Relaxed surfaces of K2Sr6Cd7Ge39 (R3)

Miller indices refer to the conventional cell with roughly a = 15.4 Å, c = 18.9 Å. A slab's termination, or an adsorbate's site, needn't be the most stable one. Unless it was free, the lattice is the bulk crystal's, which may come from another functional.

A (10-11) slab (7 Cd, 39 Ge, 2 K and 6 Sr atoms), relaxed in r2SCAN+rVV10 with the first 17 atoms held:
54
Lattice="10.8987 0 0 0.029 10.8987 0 0 0 25.3064" pbc="T T F"
Ge 9.822 3.272 11.835
Ge 1.388 3.261 11.935
Ge 2.719 5.393 11.859
Cd 8.333 5.384 11.936
Ge 1.398 7.523 11.945
Ge 9.806 7.539 11.943
K 0.082 10.845 11.955
Sr 5.989 8.013 12.149
Sr 5.927 2.757 12.637
Ge 7.659 10.722 13.094
Ge 3.392 10.83 13.122
Cd 8.997 1.907 13.921
Ge 8.98 8.806 13.929
Ge 2.098 1.915 13.956
Cd 4.249 5.512 13.967
Ge 2.132 8.853 13.968
Ge 6.883 5.484 14.123
Cd 5.415 2.574 8.064
Ge 2.948 3.588 8.098
Ge 7.869 3.662 8.28
Ge 0.138 9.492 8.384
Ge 5.608 8.747 8.715
Ge 0.082 0.981 8.957
Ge 7.44 7.262 8.961
Ge 3.675 7.478 8.96
Sr 0.059 4.802 9.246
Ge 5.541 0.179 9.389
Ge 4.009 5.201 9.708
Ge 2.144 2.015 9.883
Ge 8.938 2.011 9.865
Ge 6.614 5.143 9.889
Ge 9.139 8.81 9.915
Ge 2.019 8.914 9.957
Ge 7.725 10.816 10.637
Ge 3.421 10.885 10.659
Sr 10.345 5.227 14.49
Cd 5.53 10.722 14.586
Ge 3.601 3.32 15.346
Ge 0.104 9.491 15.309
Ge 0.21 1.079 15.387
Ge 7.52 7.452 15.435
Ge 3.734 7.624 15.38
Ge 7.453 3.507 15.613
Ge 5.487 2.025 16.299
Ge 5.662 8.791 16.507
Sr 8.114 0.122 16.554
Ge 1.845 6.751 16.735
Sr 2.964 10.682 16.687
Ge 1.839 4.39 16.817
Cd 10.601 2.855 17.274
Cd 9.263 6.715 17.446
Ge 0.337 8.505 17.626
K 5.257 5.43 17.651
Ge 8.451 4.168 17.805

A (10-11) slab (7 Cd, 39 Ge, 2 K and 6 Sr atoms), relaxed in r2SCAN+rVV10 with the first 19 atoms held:
54
Lattice="10.8987 0 0 0.029 10.8987 0 0 0 26.1612" pbc="T T F"
Ge 4.067 5.351 11.155
Ge 2.04 1.965 11.297
Ge 8.978 1.953 11.314
Ge 6.612 5.283 11.334
Ge 2.089 8.833 11.33
Ge 8.957 8.801 11.36
Ge 3.401 10.839 12.023
Ge 7.663 10.829 12.021
Ge 9.822 3.272 13.227
Ge 1.388 3.261 13.327
Ge 2.719 5.393 13.251
Cd 8.333 5.384 13.328
Ge 1.398 7.523 13.337
Ge 9.806 7.539 13.335
K 0.082 10.845 13.347
Sr 5.989 8.013 13.541
Sr 5.927 2.757 14.029
Ge 7.659 10.722 14.486
Ge 3.392 10.83 14.514
Ge 8.421 4.062 7.575
K 5.256 5.495 7.661
Ge 0.035 8.233 7.813
Cd 10.564 2.716 8.041
Ge 1.771 4.332 8.017
Cd 8.889 6.598 8.175
Ge 1.777 6.679 8.42
Ge 5.52 8.786 9.071
Cd 5.491 2.06 9.646
Ge 3.266 3.482 9.753
Ge 7.744 3.601 9.848
Ge 0.049 1.073 10.019
Ge 3.555 7.465 9.952
Ge 0.072 9.463 9.999
Ge 7.292 7.392 10.165
Ge 5.536 10.605 10.79
Sr 10.911 5.343 10.879
Ge 9.008 8.79 15.338
Ge 2.067 1.942 15.372
Cd 9.11 1.933 15.37
Cd 4.264 5.56 15.397
Ge 1.996 8.924 15.373
Ge 6.89 5.37 15.703
Cd 5.547 10.529 15.9
Sr 10.114 5.092 16.138
Ge 4.139 8.025 16.34
Ge 3.561 3.387 16.692
Ge 0.074 9.583 16.825
Ge 0.261 1.232 16.993
Ge 7.84 7.297 17.036
Ge 5.511 2.067 17.172
Ge 7.531 3.448 17.187
Sr 8.189 0.089 17.787
Sr 3.027 10.837 17.88
Ge 5.834 8.693 17.955

A (10-11) slab (7 Cd, 39 Ge, 2 K and 6 Sr atoms), relaxed in r2SCAN+rVV10 with the first 19 atoms held:
54
Lattice="10.8987 0 0 0.029 10.8987 0 0 0 26.1612" pbc="T T F"
Ge 4.067 5.351 11.155
Ge 2.04 1.965 11.297
Ge 8.978 1.953 11.314
Ge 6.612 5.283 11.334
Ge 2.089 8.833 11.33
Ge 8.957 8.801 11.36
Ge 3.401 10.839 12.023
Ge 7.663 10.829 12.021
Ge 9.822 3.272 13.227
Ge 1.388 3.261 13.327
Ge 2.719 5.393 13.251
Cd 8.333 5.384 13.328
Ge 1.398 7.523 13.337
Ge 9.806 7.539 13.335
K 0.082 10.845 13.347
Sr 5.989 8.013 13.541
Sr 5.927 2.757 14.029
Ge 7.659 10.722 14.486
Ge 3.392 10.83 14.514
Ge 8.414 4.026 7.564
K 5.269 5.496 7.657
Ge 1.82 4.314 7.927
Ge 10.908 8.178 7.867
Cd 10.587 2.729 8.034
Cd 8.862 6.543 8.189
Ge 1.787 6.664 8.415
Ge 5.519 8.785 9.076
Cd 5.471 2.067 9.656
Ge 3.243 3.496 9.748
Ge 7.729 3.586 9.846
Ge 0.05 1.08 10.017
Ge 3.554 7.464 9.953
Ge 0.071 9.471 10.008
Ge 7.287 7.395 10.172
Ge 5.536 10.606 10.791
Sr 0.054 5.302 10.875
Ge 9.016 8.792 15.338
Ge 2.065 1.941 15.372
Cd 9.11 1.935 15.375
Cd 4.26 5.559 15.397
Ge 1.996 8.923 15.374
Ge 6.886 5.373 15.691
Cd 5.547 10.523 15.899
Sr 10.102 5.099 16.138
Ge 4.138 8.025 16.338
Ge 3.567 3.383 16.693
Ge 0.078 9.572 16.83
Ge 0.264 1.224 16.996
Ge 7.825 7.303 17.026
Ge 5.514 2.063 17.17
Ge 7.533 3.444 17.18
Sr 8.19 0.077 17.781
Sr 3.032 10.837 17.885
Ge 5.826 8.691 17.959

A (11-20) slab (14 Cd, 78 Ge, 4 K and 12 Sr atoms), relaxed in r2SCAN+rVV10 with the first 49 atoms held:
108
Lattice="10.8987 0 0 -0.058 15.3925 0 0 0 30.6165" pbc="T T F"
Ge 2.089 14.464 12.107
Ge 3.269 8.381 12.245
Ge 7.536 8.477 12.301
Ge 8.806 14.498 12.44
Ge 3.455 2.846 12.903
Ge 7.43 2.813 13.136
Ge 1.97 4.811 13.092
Ge 8.839 4.813 13.136
K 10.845 7.662 13.136
Cd 1.902 10.438 13.136
Ge 8.801 10.469 13.117
Ge 3.449 12.634 13.136
K 5.362 15.351 13.136
Ge 7.421 12.528 13.206
Cd 1.984 0.951 13.952
Ge 3.265 6.711 14.061
Ge 7.527 6.719 14.067
Ge 8.679 0.95 14.194
Ge 5.362 3.286 14.42
Ge 10.848 4.38 14.55
Sr 4.971 10.129 14.644
Sr 0.608 13.202 14.709
Ge 5.4 5.722 14.945
Ge 10.771 1.939 15.12
Ge 9.511 9.988 15.497
Ge 4.016 13.107 15.526
Ge 1.077 9.925 15.575
Cd 6.65 13.017 15.656
Ge 3.371 0.028 15.967
Ge 1.921 7.639 15.993
Ge 8.858 7.636 16.013
Ge 7.3 0.138 16.084
Ge 5.301 1.615 16.348
Ge 10.839 6.151 16.303
Cd 2.566 11.488 17
Ge 8.18 11.44 17.06
Sr 8.029 3.622 17.46
Cd 5.524 6.134 17.517
Ge 10.849 1.37 17.567
Sr 2.772 4.002 17.771
Ge 3.442 7.655 17.952
Ge 1.919 15.316 18.015
Ge 8.766 15.376 18.021
Ge 7.6 7.602 18.138
Ge 4.287 10.005 18.337
Ge 6.832 9.926 18.511
Ge 1.093 13.015 18.52
Ge 9.501 13.005 18.508
Sr 0.134 9.183 18.671
Ge 9.284 2.311 7.477
Ge 3.886 5.547 7.475
Cd 6.366 5.178 8.069
Ge 0.729 2.24 8.158
Ge 10.735 13.467 8.315
Ge 5.248 9.58 8.407
Ge 9.412 0.109 8.599
Ge 3.677 7.616 8.602
Ge 1.369 15.374 8.629
Cd 2.582 3.873 8.989
Ge 8.221 3.784 9.272
Ge 6.649 7.746 9.254
Ge -0.035 9.224 9.637
Sr 8.066 11.242 9.817
Cd 5.51 13.941 9.928
Sr 2.653 11.584 10.037
Ge 3.327 15.387 10.158
Ge 1.848 7.656 10.328
Ge 8.942 7.783 10.339
Ge 7.752 0.006 10.416
Ge 4.242 2.371 10.555
Ge 6.809 2.305 10.768
Ge 1.131 5.282 10.766
Ge 9.529 5.352 10.772
Cd 10.804 13.418 11.073
Cd 5.377 9.403 11.164
Sr 10.611 1.984 11.326
Sr 4.886 5.615 11.261
Ge 10.713 10.801 11.583
Ge 5.477 11.996 11.752
Sr 4.817 13.511 18.702
Cd 10.795 5.657 18.829
Cd 5.369 1.86 18.901
Ge 10.784 3.098 19.335
Ge 5.403 4.452 19.665
Ge 2.183 6.632 19.818
Ge 7.545 0.73 19.989
Ge 3.207 0.802 19.969
Ge 8.73 6.754 20.128
Ge 8.72 2.831 20.551
Ge 3.644 10.664 20.654
Ge 8.796 12.549 20.841
Ge 2.074 12.584 20.798
Cd 2.026 3.001 20.945
Ge 7.435 10.496 20.881
K 5.471 7.72 21.073
Ge 7.417 4.817 21.185
K -0.04 15.345 21.212
Ge 3.556 5.138 21.389
Cd 2.145 8.73 21.436
Ge -0.001 11.596 21.673
Ge 5.524 13.524 21.819
Ge 3.298 14.551 21.852
Sr 5.332 2.254 21.993
Ge 8.473 8.477 22.031
Ge 7.714 14.568 22
Sr 0.102 6.072 22.066
Ge 5.461 11.161 22.214
Ge 10.728 9.368 22.354

A (02-21) slab (14 Cd, 78 Ge, 4 K and 12 Sr atoms), relaxed in r2SCAN+rVV10 with the first 39 atoms held:
108
Lattice="15.3926 0 0 -7.6552 13.354 0 0 0 27.5259" pbc="T T F"
Cd 3.915 4.356 11.329
Ge 12.275 0.776 11.618
Ge 2.382 2.28 11.722
Ge 0.084 3.253 11.791
Ge 8.702 10.085 11.791
Ge -4.779 11.688 11.785
Ge 4.957 11.685 11.76
Sr 11.401 4.056 12.061
Ge -1.595 6.935 12.355
Ge -0.917 10.934 12.548
Ge 7.751 4.509 12.603
Cd 2.401 8.47 12.595
K -7.621 13.334 12.951
Ge -0.111 8.714 13.292
Ge 8.633 2.344 13.364
Ge 5.404 4.983 13.411
Cd 9.279 6.455 13.448
Ge 2.893 1.649 14.078
Cd 12.658 1.584 14.087
Ge -0.672 3.209 14.145
Sr 1.916 5.286 14.084
Ge 5.44 10.888 14.112
Ge -4.339 12.509 14.1
Ge 7.79 10.05 14.151
Ge -1.898 12.11 14.515
Cd -1.791 5.503 14.56
Ge 3.984 8.903 14.621
Sr 2.234 12.981 14.629
Cd 6.752 1.151 14.78
Ge 4.863 2.963 14.778
Sr -3.592 8.525 14.844
Ge 10.468 2.854 14.986
Ge 11.029 5.29 15.044
Ge 5.492 6.959 15.023
Ge 7.819 7.795 15.158
Ge -6.11 11.494 15.529
Ge 0.997 2.151 15.621
Ge 5.513 12.854 15.6
Ge 0.049 8.838 15.753
Ge 7.884 7.749 7.236
Cd 5.61 6.51 7.762
Ge 5.403 2.066 8.02
Ge 13.385 2.593 7.974
Ge 7.627 1.096 8.252
Ge -2.791 7.542 8.282
Cd 6.195 9.467 8.344
Sr -5.247 9.677 8.546
Ge 11.227 3.63 8.576
Ge 3.124 7.397 8.623
Ge -2.292 11.396 8.575
Ge 0.213 12.011 8.645
Sr 2.124 4.225 8.699
Cd -1.469 5.196 8.652
Ge 10.826 5.94 8.687
Ge 3.501 9.774 8.678
Sr 3.621 13.137 8.703
Ge 4.369 0.199 9.11
Ge 5.417 4.239 9.148
Ge 7.771 13.159 9.136
Ge 9.104 2.68 9.314
Ge 8.611 6.758 9.428
K 0.1 8.797 9.477
Ge 7.671 4.548 10.107
Ge 14.106 1.687 10.222
Ge 2.226 0.226 10.302
Ge 6.931 11.089 10.329
Ge -3.161 8.119 10.731
Ge 0.014 5.599 10.897
Ge 2.387 6.482 10.888
Ge -2.735 10.604 10.914
Ge 2.919 10.481 11.002
Ge 0.904 12 11.094
Cd 9.66 1.047 11.361
Sr 6.193 1.682 11.404
Sr 5.405 7.937 11.427
Ge 9.775 7.888 11.358
K 7.714 4.442 16.015
Ge -7.581 13.26 16.366
Ge -1.341 10.732 16.545
Ge 2.414 9.132 16.586
Ge -0.857 6.75 16.72
Sr 13.161 3.404 17.03
Ge 4.408 3.664 17.155
Ge 1.423 5.942 17.157
Sr 4.386 0.089 17.298
Ge 7.61 1.259 17.337
Ge 10.036 1.875 17.252
Ge 4.856 6.139 17.305
Ge 10.67 6.164 17.437
Sr 5.731 9.663 17.375
Ge 1.92 3.522 17.521
Ge 0.345 12.213 17.547
Ge 8.618 7.66 17.551
Cd 9.481 10.156 17.866
Ge 2.47 11.248 17.867
Cd 4.175 13.266 17.872
Ge -2.829 7.629 17.961
Ge -3.223 9.99 18.014
Ge 2.998 7.425 18.382
Ge 8.037 12.422 18.699
Ge 6.806 6.448 18.786
Ge 5.906 2.461 18.872
Cd 10.118 3.968 18.892
Cd 1.3 1.491 19.042
Ge 7.544 4.245 19.382
K 0.134 8.888 19.432
Ge 13.91 0.564 19.738
Ge 12.071 1.951 19.752

A (0001) slab (14 Cd, 78 Ge, 4 K and 12 Sr atoms), relaxed in r2SCAN+rVV10 with the first 45 atoms held:
108
Lattice="15.4336 0 0 -7.7168 13.3659 0 0 0 28.7162" pbc="T T F"
Ge 2.857 1.627 12.383
Ge 12.596 1.66 12.383
Ge 0.925 3.26 12.398
Ge 7.698 10.078 12.383
Ge -5.356 10.935 12.398
Ge 4.431 12.537 12.398
Sr -2.142 5.154 12.616
Sr 4.324 8.934 12.616
Sr -2.182 12.644 12.616
Ge 1.809 5.576 12.819
Ge -3.793 9.011 12.819
Ge 1.984 12.145 12.819
Cd 8.533 1.074 13.227
Cd 4.381 5.439 13.227
Cd 10.237 6.852 13.227
Ge 10.548 2.74 13.272
Ge 4.816 2.861 13.272
Ge 7.787 7.764 13.272
Ge -0.891 2.302 13.766
Ge 6.169 11.443 13.766
Ge -5.277 12.987 13.766
Ge 0 8.911 14.056
K 7.717 4.455 14.394
Cd 0 0 14.661
Ge 0.931 6.74 14.859
Ge -2.345 9.19 14.859
Ge 1.414 10.802 14.859
Ge 7.484 1.186 15.623
Ge 10.665 5.889 15.623
Ge 5.002 6.292 15.623
Ge 5.201 2.199 15.68
Ge 10.929 3.404 15.68
Ge 7.021 7.762 15.68
Cd -1.879 3.377 15.901
Cd 5.732 10.05 15.901
Cd -3.853 13.305 15.901
Sr 1.508 2.687 16.175
Sr -6.143 10.716 16.175
Sr 4.635 13.328 16.175
Ge -0.835 5.735 16.301
Ge 3.167 9.775 16.301
Ge -2.333 11.221 16.301
Ge -2.832 7.224 16.375
Ge 2.877 7.301 16.375
Ge -0.044 12.207 16.375
Ge 0 0 8.289
Ge 12.945 0.234 8.399
Ge 1.447 2.039 8.399
Ge 8.759 11.094 8.399
Ge -2.577 6.741 9.401
Ge 3.168 7.764 9.401
Ge -0.591 12.227 9.401
Ge -0.465 5.682 9.609
Ge 3.029 10.122 9.609
Ge -2.564 10.928 9.609
Cd 5.722 1.082 9.697
Cd 11.636 4.415 9.697
Cd 5.792 7.869 9.697
Ge 3.087 0.947 9.953
Ge 13.07 2.2 9.953
Ge -0.072 3.244 10.012
Ge 6.993 10.219 9.953
Ge 4.944 11.682 10.012
Ge -4.872 11.806 10.012
Sr 9.703 1.531 10.287
Sr 4.192 4.197 10.287
Sr 9.256 7.637 10.287
Ge 7.717 4.455 10.58
Ge 1.239 6.964 10.824
Ge -2.306 8.811 10.824
Ge 1.067 10.957 10.824
K 0 0 11.374
Ge 0 8.911 11.625
Ge 6.759 2.374 11.723
Ge 9.998 4.667 11.723
Ge 6.393 6.325 11.723
Ge 8.996 2.538 17.093
Ge 5.417 4.306 17.093
Ge 8.737 6.522 17.093
Ge 0 0 17.524
K 0 8.911 17.521
Ge 2.455 0.165 18.192
Ge 14.064 2.043 18.192
Ge 7.717 4.455 18.17
Ge 6.632 11.158 18.192
Sr 6.034 0.958 18.681
Sr 11.587 4.747 18.681
Ge -0.045 5.735 18.69
Ge 2.361 6.541 18.704
Sr 5.529 7.662 18.681
Ge -3.232 8.051 18.704
Ge -2.728 10.537 18.69
Ge 2.773 10.46 18.69
Ge 0.872 12.14 18.704
Ge 9.352 1.182 19.18
Ge 4.065 4.676 19.18
Ge 9.734 7.508 19.18
Cd 11.914 1 19.394
Cd 2.625 2.548 19.394
Cd 8.611 9.818 19.394
Ge 0.107 3.417 19.559
Ge -4.811 11.565 19.559
Ge 4.705 11.75 19.559
Ge -1.682 6.773 20.283
Ge 2.692 8.522 20.283
Ge -1.01 11.436 20.283
Cd 0 8.911 20.788
K 0 0 20.876

A (3-2-12) slab (21 Cd, 117 Ge, 6 K and 18 Sr atoms), relaxed in r2SCAN+rVV10 with the first 54 atoms held:
162
Lattice="15.3926 0 0 0.0411 18.8939 0 0 0 28.6307" pbc="T T F"
Ge 12.06 14.616 12.231
Ge 12.969 3.756 12.547
Ge 2.204 13.035 12.768
Ge 15.367 0.384 12.895
Cd 11.437 1.668 12.868
Ge 15.268 2.862 12.937
K 15.317 6.334 12.939
K 15.33 15.784 12.935
Ge 15.299 9.831 12.976
Ge 3.713 11.069 13.037
Sr 11.288 11.5 13.121
Ge 2.256 9.028 13.218
Ge 15.27 12.292 13.174
Ge 13.092 18.518 13.207
Sr 3.95 2.195 13.459
Sr 10.11 17.253 13.47
Ge 3.265 16.859 13.639
Ge 12.036 7.495 13.747
Ge 9.595 8.01 14.005
Ge 5.702 17.261 13.98
Ge 7.601 1.949 14.121
Ge 6.719 4.243 14.117
Ge 7.647 11.507 14.083
Ge 8.449 13.864 14.208
Sr 5.462 7.226 14.404
Cd 2.693 5.201 14.545
Ge 12.459 5.137 14.558
Ge 2.785 14.619 14.586
Ge 12.5 14.66 14.649
Ge 1.595 18.473 14.696
Ge 13.806 8.929 14.756
Ge 9.947 1.771 15.04
Ge 5.273 11.486 14.956
Ge 0.631 3.688 15.141
Cd 8.599 5.84 15.054
Ge 6.691 15.315 15.214
Ge 2.183 7.67 15.276
Ge 14.464 13.231 15.345
Cd 12.992 17.105 15.434
Ge 9.025 9.966 15.479
Cd 6.072 0.396 15.566
Ge 10.488 4.131 15.656
Ge 4.779 13.802 15.743
Ge 10.436 13.796 15.719
Sr 13.436 1.709 15.776
Ge 4.884 4.304 15.815
Ge 14.354 5.178 16.18
Ge 15.287 7.529 16.2
Cd 13.321 11.028 16.23
Ge 0.917 14.767 16.211
Ge 0.111 17.108 16.172
Cd 1.75 1.663 16.297
Sr 1.445 10.744 16.29
Ge 10.773 11.443 16.399
K 7.762 9.228 8.114
Ge 5.126 11.263 8.08
Ge 4.85 16.121 8.101
K 7.414 18.869 8.187
Ge 7.529 3.356 8.278
Ge 2.954 7.597 8.452
Ge 9.942 2.462 8.598
Ge 7.367 5.887 8.551
Ge 9.769 6.36 8.579
Cd 4.013 13.562 8.716
Sr 4.09 4.598 8.89
Ge 6.984 12.68 8.911
Ge 6.877 15.098 8.878
Ge 15.348 5.13 9.187
Ge 11.071 4.531 9.303
Sr 11.671 14.459 9.254
Ge 14.342 16.894 9.281
Ge 0.737 7.483 9.724
Ge 10.849 10.437 9.724
Ge 2.01 1.761 9.837
Ge 13.11 10.994 9.787
Ge 15.341 14.762 9.859
Cd 10.427 17.695 10.042
Ge 4.269 1.189 10.148
Ge 4.687 8.447 10.08
Sr 2.102 10.589 10.07
Ge 4.816 17.644 10.107
Sr 13.194 1.127 10.218
Ge 10.385 8.075 10.212
Ge 9.124 12.144 10.185
Ge 6.265 2.6 10.346
Ge 13.154 5.142 10.46
Ge 8.329 16.182 10.508
Cd 0.857 18.374 10.477
Ge 2.306 14.362 10.577
Ge 9.901 1.238 10.789
Ge 6.617 6.963 10.782
Ge 14.344 9.042 10.752
Cd 5.34 10.943 10.881
Ge 1.24 3.832 10.957
Cd 13.893 13.043 11.14
Ge 2.807 16.748 11.197
Ge 12.683 16.861 11.206
Ge 2.724 7.401 11.263
Ge 12.501 7.413 11.274
Sr 8.813 4.307 11.405
Ge 6.763 17.714 11.698
Ge 7.667 1.146 11.787
Cd 5.6 4.744 11.828
Ge 8.506 8.368 11.785
Ge 7.792 10.738 11.753
Cd 9.442 14.249 11.832
Sr 5.498 14.612 11.897
Ge 3.058 5.111 11.981
Ge 4.322 2.017 16.773
Sr 11.015 7.397 16.846
Ge 5.458 10.085 17.006
Ge 9.749 0.436 17.138
K 7.609 3.094 17.328
Cd 3.69 8.161 17.314
K 7.723 12.562 17.29
Ge 11.331 17.376 17.338
Ge 7.705 6.667 17.442
Ge 7.578 16.099 17.434
Sr 3.228 17.378 17.388
Ge 7.751 9.153 17.501
Ge 5.3 6.019 17.64
Ge 7.496 18.551 17.624
Ge 9.925 15.31 17.657
Sr 2.334 4.627 17.905
Ge 10.949 4.192 18.09
Ge 4.413 13.769 18.238
Sr 13.168 14.214 18.344
Ge 13.377 4.75 18.48
Ge 1.962 14.373 18.518
Ge 0.697 1.146 18.631
Ge 0.063 8.352 18.606
Ge 15.268 17.679 18.609
Ge 14.263 10.584 18.69
Ge 10.332 1.985 18.994
Ge 5.045 11.456 19.079
Cd 10.623 11.467 19.115
Ge 4.699 1.982 19.246
Ge 9.286 5.721 19.244
Ge 2.877 10.181 19.216
Ge 12.527 1.008 19.26
Cd 0.873 12.135 19.313
Ge 6.284 15.073 19.271
Ge 14.251 2.584 19.418
Ge 12.85 17.488 19.414
Cd 13.246 7.23 19.575
Ge 2.313 7.843 19.677
Ge 6.769 0.614 19.85
Cd 5.367 4.463 19.808
Ge 8.448 9.898 19.759
Ge 10.267 14.136 19.891
Ge 2.7 0.74 19.974
Cd 10.386 8.107 20.045
Sr 5.701 8.181 19.999
Sr 9.602 17.585 20.085
Ge 1.047 16.074 20.155
Ge 12.579 9.821 20.345
Ge 7.938 13.54 20.281
Ge 7.871 4.257 20.581
Cd 5.612 17.278 20.556
Ge 3.036 17.439 20.743
Ge 8.699 1.945 20.883
Ge 6.797 11.39 20.927

A (3-2-12) slab (21 Cd, 117 Ge, 6 K and 18 Sr atoms), relaxed in r2SCAN+rVV10 with the first 54 atoms held:
162
Lattice="15.3926 0 0 0.0411 18.8939 0 0 0 28.6307" pbc="T T F"
Ge 12.06 14.616 12.231
Ge 12.969 3.756 12.547
Ge 2.204 13.035 12.768
Ge 15.367 0.384 12.895
Cd 11.437 1.668 12.868
Ge 15.268 2.862 12.937
K 15.317 6.334 12.939
K 15.33 15.784 12.935
Ge 15.299 9.831 12.976
Ge 3.713 11.069 13.037
Sr 11.288 11.5 13.121
Ge 2.256 9.028 13.218
Ge 15.27 12.292 13.174
Ge 13.092 18.518 13.207
Sr 3.95 2.195 13.459
Sr 10.11 17.253 13.47
Ge 3.265 16.859 13.639
Ge 12.036 7.495 13.747
Ge 9.595 8.01 14.005
Ge 5.702 17.261 13.98
Ge 7.601 1.949 14.121
Ge 6.719 4.243 14.117
Ge 7.647 11.507 14.083
Ge 8.449 13.864 14.208
Sr 5.462 7.226 14.404
Cd 2.693 5.201 14.545
Ge 12.459 5.137 14.558
Ge 2.785 14.619 14.586
Ge 12.5 14.66 14.649
Ge 1.595 18.473 14.696
Ge 13.806 8.929 14.756
Ge 9.947 1.771 15.04
Ge 5.273 11.486 14.956
Ge 0.631 3.688 15.141
Cd 8.599 5.84 15.054
Ge 6.691 15.315 15.214
Ge 2.183 7.67 15.276
Ge 14.464 13.231 15.345
Cd 12.992 17.105 15.434
Ge 9.025 9.966 15.479
Cd 6.072 0.396 15.566
Ge 10.488 4.131 15.656
Ge 4.779 13.802 15.743
Ge 10.436 13.796 15.719
Sr 13.436 1.709 15.776
Ge 4.884 4.304 15.815
Ge 14.354 5.178 16.18
Ge 15.287 7.529 16.2
Cd 13.321 11.028 16.23
Ge 0.917 14.767 16.211
Ge 0.111 17.108 16.172
Cd 1.75 1.663 16.297
Sr 1.445 10.744 16.29
Ge 10.773 11.443 16.399
K 7.746 9.241 8.119
Ge 5.124 11.294 8.103
Ge 4.874 16.149 8.088
K 7.419 18.866 8.187
Ge 7.522 3.363 8.285
Ge 7.36 5.896 8.54
Ge 2.969 7.589 8.487
Ge 9.933 2.476 8.6
Ge 9.766 6.369 8.569
Cd 4.019 13.608 8.699
Ge 6.912 15.121 8.848
Sr 4.084 4.582 8.895
Ge 6.997 12.703 8.91
Ge 15.347 5.132 9.183
Sr 11.697 14.48 9.247
Ge 11.07 4.54 9.296
Ge 14.319 16.889 9.264
Ge 0.732 7.49 9.725
Ge 10.841 10.435 9.714
Ge 2.003 1.749 9.84
Ge 13.095 10.999 9.816
Ge 15.354 14.751 9.824
Sr 2.132 10.613 10.048
Ge 4.264 1.188 10.149
Ge 4.685 8.447 10.123
Ge 4.815 17.646 10.109
Cd 10.436 17.706 10.052
Sr 13.205 1.124 10.22
Ge 10.381 8.074 10.211
Ge 9.126 12.152 10.185
Ge 6.261 2.6 10.351
Ge 13.154 5.141 10.46
Ge 8.339 16.191 10.507
Cd 0.843 18.355 10.469
Ge 2.303 14.366 10.581
Ge 9.901 1.252 10.786
Ge 6.62 6.96 10.777
Ge 14.342 9.046 10.757
Cd 5.345 10.945 10.888
Ge 1.234 3.825 10.954
Cd 13.905 13.056 11.137
Ge 2.806 16.748 11.201
Ge 12.692 16.868 11.218
Ge 2.707 7.385 11.275
Ge 12.5 7.414 11.273
Sr 8.809 4.325 11.4
Ge 6.765 17.716 11.7
Ge 7.667 1.147 11.785
Cd 5.598 4.747 11.83
Ge 8.503 8.369 11.788
Ge 7.796 10.742 11.754
Cd 9.444 14.252 11.829
Sr 5.51 14.621 11.861
Ge 3.052 5.097 11.984
Ge 4.323 2.016 16.774
Sr 11.006 7.415 16.852
Ge 5.462 10.084 17.006
Ge 9.749 0.441 17.14
K 7.609 3.1 17.336
Cd 3.695 8.159 17.311
K 7.72 12.562 17.282
Ge 11.334 17.384 17.344
Ge 7.707 6.666 17.444
Ge 7.577 16.102 17.433
Sr 3.241 17.376 17.378
Ge 7.755 9.148 17.497
Ge 5.303 6.017 17.639
Ge 7.496 18.553 17.624
Ge 9.924 15.317 17.657
Sr 2.334 4.645 17.903
Ge 10.945 4.195 18.089
Ge 4.417 13.764 18.239
Sr 13.183 14.343 18.313
Ge 13.371 4.759 18.479
Ge 1.963 14.368 18.516
Ge 0.697 1.153 18.634
Ge 0.069 8.334 18.606
Ge 15.266 17.687 18.607
Ge 14.267 10.561 18.697
Ge 10.326 1.992 18.998
Ge 5.05 11.451 19.08
Cd 10.624 11.499 19.107
Ge 4.696 1.982 19.247
Ge 9.284 5.717 19.246
Ge 2.878 10.176 19.21
Ge 12.526 1.027 19.26
Cd 0.862 12.133 19.312
Ge 6.284 15.076 19.272
Ge 14.254 2.598 19.417
Ge 12.851 17.514 19.424
Cd 13.242 7.244 19.575
Ge 2.32 7.837 19.674
Ge 8.475 9.892 19.749
Ge 6.769 0.62 19.849
Cd 5.376 4.46 19.807
Ge 10.279 14.156 19.893
Ge 2.701 0.736 19.972
Sr 5.709 8.177 19.994
Cd 10.387 8.078 20.069
Ge 1.052 16.077 20.143
Sr 9.595 17.594 20.087
Ge 12.552 9.842 20.334
Ge 7.949 13.544 20.266
Ge 7.871 4.272 20.609
Cd 5.615 17.283 20.554
Ge 3.037 17.435 20.745
Ge 8.696 1.951 20.889
Ge 6.823 11.386 20.913
